Relaxed structures from a DFT study of RuCp2 adsorbed on bare Ta(110)

They can include metastable forms and reference structures, such as a clean host or a free molecule. Learned potentials proposed many of the starting structures, and made any amorphous part.

A slab (C10H10RuTa64), relaxed in r2SCAN+rVV10 with the first 32 atoms held:
85
Lattice="11.4097 0 0 -3.8032 10.7572 0 0 0 28" pbc="T T F"
Ta 0.951 1.345 5
Ta 3.803 1.345 5
Ta 6.656 1.345 5
Ta 9.508 1.345 5
Ta 0 4.034 5
Ta 2.852 4.034 5
Ta 5.705 4.034 5
Ta 8.557 4.034 5
Ta -0.951 6.723 5
Ta 1.902 6.723 5
Ta 4.754 6.723 5
Ta 7.606 6.723 5
Ta -1.902 9.412 5
Ta 0.951 9.412 5
Ta 3.803 9.412 5
Ta 6.656 9.412 5
Ta 0 0 7.329
Ta 2.852 0 7.329
Ta 5.705 0 7.329
Ta 8.557 0 7.329
Ta -0.951 2.689 7.329
Ta 1.902 2.689 7.329
Ta 4.754 2.689 7.329
Ta 7.606 2.689 7.329
Ta -1.902 5.379 7.329
Ta 0.951 5.379 7.329
Ta 3.803 5.379 7.329
Ta 6.656 5.379 7.329
Ta -2.852 8.068 7.329
Ta 0 8.068 7.329
Ta 2.852 8.068 7.329
Ta 5.705 8.068 7.329
Ta 9.489 1.349 9.641
Ta 0.005 4.032 9.647
Ta -0.946 6.718 9.639
Ta 1.915 6.707 9.624
Ta 7.599 6.731 9.637
Ta -1.917 9.426 9.61
Ta 0.937 9.397 9.593
Ta 3.8 9.415 9.65
Ta 6.644 9.432 9.614
Ta 3.807 1.349 9.663
Ta 0.941 1.352 9.653
Ta 6.65 1.361 9.679
Ta 2.88 4.026 9.676
Ta 5.709 4.018 9.709
Ta 8.549 4.028 9.659
Ta 4.768 6.706 9.664
Ta 2.748 0.028 11.848
Ta 2.809 8.027 11.838
Ta -2.826 8.087 11.829
Ta 8.506 0.031 11.939
Ta -0.931 2.639 11.869
Ta 1.873 2.75 11.9
Ta -1.847 5.335 11.86
Ta 0.957 5.423 11.878
Ta 0.006 8.091 11.865
Ta 5.713 8.106 11.924
Ta 1.819 10.665 11.885
Ta 7.556 10.711 11.893
Ta 6.757 5.441 11.974
Ta 4.665 2.617 12.091
Ta 7.632 2.709 12.074
Ta 3.863 5.36 12.1
C 7.105 1.062 13.65
C 5.55 0.976 13.727
C 5.473 6.676 13.707
H 5.314 7.801 13.948
H 1.356 10.69 13.948
Ru 5.786 4.022 14.101
H 3.285 5.978 14.081
H 7.631 0.231 14.169
C 4.379 5.777 14.276
H 7.634 6.451 14.394
C 7.325 2.355 14.476
C 6.621 6.073 14.485
C 5.08 1.953 14.724
H 8.338 2.589 14.793
H 4.109 1.834 15.188
C 6.222 2.493 15.4
C 4.758 5.276 15.575
C 6.151 5.485 15.704
H 4.091 4.839 16.304
H 6.289 2.767 16.445
H 6.765 5.228 16.556

A slab (C10H10RuTa64), relaxed in rev-vdW-DF2 with the first 32 atoms held:
85
Lattice="11.4314 0 0 -3.8105 10.7776 0 0 0 28.0532" pbc="T T F"
Ta 0.953 1.348 5.01
Ta 3.81 1.348 5.01
Ta 6.669 1.348 5.01
Ta 9.526 1.348 5.01
Ta 0 4.042 5.01
Ta 2.857 4.042 5.01
Ta 5.716 4.042 5.01
Ta 8.573 4.042 5.01
Ta -0.953 6.736 5.01
Ta 1.906 6.736 5.01
Ta 4.763 6.736 5.01
Ta 7.621 6.736 5.01
Ta -1.906 9.43 5.01
Ta 0.953 9.43 5.01
Ta 3.81 9.43 5.01
Ta 6.669 9.43 5.01
Ta 0 0 7.343
Ta 2.857 0 7.343
Ta 5.716 0 7.343
Ta 8.573 0 7.343
Ta -0.953 2.694 7.343
Ta 1.906 2.694 7.343
Ta 4.763 2.694 7.343
Ta 7.621 2.694 7.343
Ta -1.906 5.389 7.343
Ta 0.953 5.389 7.343
Ta 3.81 5.389 7.343
Ta 6.669 5.389 7.343
Ta -2.857 8.083 7.343
Ta 0 8.083 7.343
Ta 2.857 8.083 7.343
Ta 5.716 8.083 7.343
Ta 1.921 6.72 9.648
Ta -1.922 9.441 9.629
Ta 0.938 9.414 9.612
Ta 6.654 9.452 9.633
Ta 0.944 1.357 9.667
Ta 3.817 1.351 9.681
Ta 6.662 1.364 9.702
Ta 9.505 1.353 9.663
Ta 0.007 4.041 9.663
Ta 2.891 4.035 9.698
Ta 5.72 4.026 9.733
Ta 8.564 4.039 9.678
Ta -0.947 6.73 9.655
Ta 4.775 6.716 9.684
Ta 7.612 6.745 9.656
Ta 3.809 9.434 9.672
Ta 2.761 0.021 11.863
Ta -0.937 2.657 11.886
Ta 1.886 2.749 11.915
Ta -1.858 5.356 11.877
Ta 0.964 5.424 11.895
Ta 2.815 8.048 11.859
Ta -2.841 8.104 11.852
Ta 0 8.103 11.883
Ta 5.713 8.119 11.936
Ta 1.818 10.684 11.897
Ta 7.57 10.744 11.906
Ta 8.534 0.032 11.959
Ta 6.764 5.453 11.992
Ta 4.687 2.619 12.117
Ta 7.639 2.712 12.089
Ta 3.877 5.373 12.119
C 7.16 1.091 13.693
C 5.485 6.695 13.741
C 5.611 0.981 13.761
H 5.322 7.827 13.981
H 1.422 10.703 13.983
Ru 5.81 4.034 14.134
H 3.289 5.994 14.112
H 7.703 0.247 14.19
C 4.389 5.793 14.307
H 7.657 6.483 14.434
C 7.371 2.376 14.53
C 6.637 6.099 14.523
C 5.12 1.952 14.761
H 8.385 2.63 14.853
H 4.14 1.821 15.221
C 6.254 2.506 15.447
C 4.769 5.285 15.609
C 6.165 5.501 15.743
H 4.095 4.847 16.343
H 6.31 2.784 16.5
H 6.782 5.247 16.603

A slab (C10H10RuTa64), relaxed in vdW-DF2 with the first 32 atoms held:
85
Lattice="11.7143 0 0 -3.9048 11.0444 0 0 0 28.7476" pbc="T T F"
Ta 0.976 1.381 5.134
Ta 3.905 1.381 5.134
Ta 6.834 1.381 5.134
Ta 9.762 1.381 5.134
Ta 0 4.142 5.134
Ta 2.928 4.142 5.134
Ta 5.857 4.142 5.134
Ta 8.786 4.142 5.134
Ta -0.976 6.902 5.134
Ta 1.953 6.902 5.134
Ta 4.881 6.902 5.134
Ta 7.809 6.902 5.134
Ta -1.953 9.663 5.134
Ta 0.976 9.663 5.134
Ta 3.905 9.663 5.134
Ta 6.834 9.663 5.134
Ta 0 0 7.525
Ta 2.928 0 7.525
Ta 5.857 0 7.525
Ta 8.786 0 7.525
Ta -0.976 2.761 7.525
Ta 1.953 2.761 7.525
Ta 4.881 2.761 7.525
Ta 7.809 2.761 7.525
Ta -1.953 5.523 7.525
Ta 0.976 5.523 7.525
Ta 3.905 5.523 7.525
Ta 6.834 5.523 7.525
Ta -2.928 8.283 7.525
Ta 0 8.283 7.525
Ta 2.928 8.283 7.525
Ta 5.857 8.283 7.525
Ta 0.959 9.651 9.849
Ta 0.973 1.391 9.907
Ta 3.915 1.384 9.912
Ta 9.748 1.385 9.897
Ta 0.008 4.142 9.899
Ta 2.957 4.133 9.915
Ta 8.779 4.138 9.908
Ta -0.972 6.901 9.896
Ta 1.962 6.885 9.879
Ta 7.8 6.908 9.891
Ta -1.969 9.672 9.863
Ta 3.907 9.676 9.923
Ta 6.825 9.681 9.874
Ta 6.831 1.395 9.955
Ta 5.861 4.129 9.97
Ta 4.888 6.887 9.951
Ta 2.841 0.025 12.147
Ta 2.889 8.242 12.118
Ta -2.897 8.283 12.139
Ta 8.803 0.049 12.248
Ta -0.936 2.715 12.172
Ta 1.954 2.839 12.206
Ta -1.907 5.475 12.168
Ta 0.978 5.563 12.185
Ta 0.006 8.326 12.18
Ta 1.818 10.942 12.189
Ta 7.763 11.003 12.197
Ta 7.873 2.789 12.349
Ta 6.936 5.61 12.274
Ta 5.904 8.329 12.26
Ta 4.832 2.689 12.403
Ta 3.9 5.434 12.357
C 5.945 1.001 14.145
C 7.48 1.219 14.098
C 5.775 6.952 14.195
Ru 5.996 4.158 14.42
H 3.555 6.336 14.413
H 5.599 8.067 14.405
H 1.734 10.99 14.384
H 8.064 0.361 14.499
C 4.61 6.064 14.632
C 7.651 2.444 14.981
C 6.85 6.386 15.082
H 7.872 6.735 15.067
C 5.399 1.939 15.159
H 8.631 2.767 15.306
H 4.419 1.797 15.594
C 6.484 2.59 15.821
C 4.9 5.472 15.924
C 6.282 5.689 16.183
H 4.181 5.012 16.586
H 6.481 2.956 16.838
H 6.823 5.363 17.059
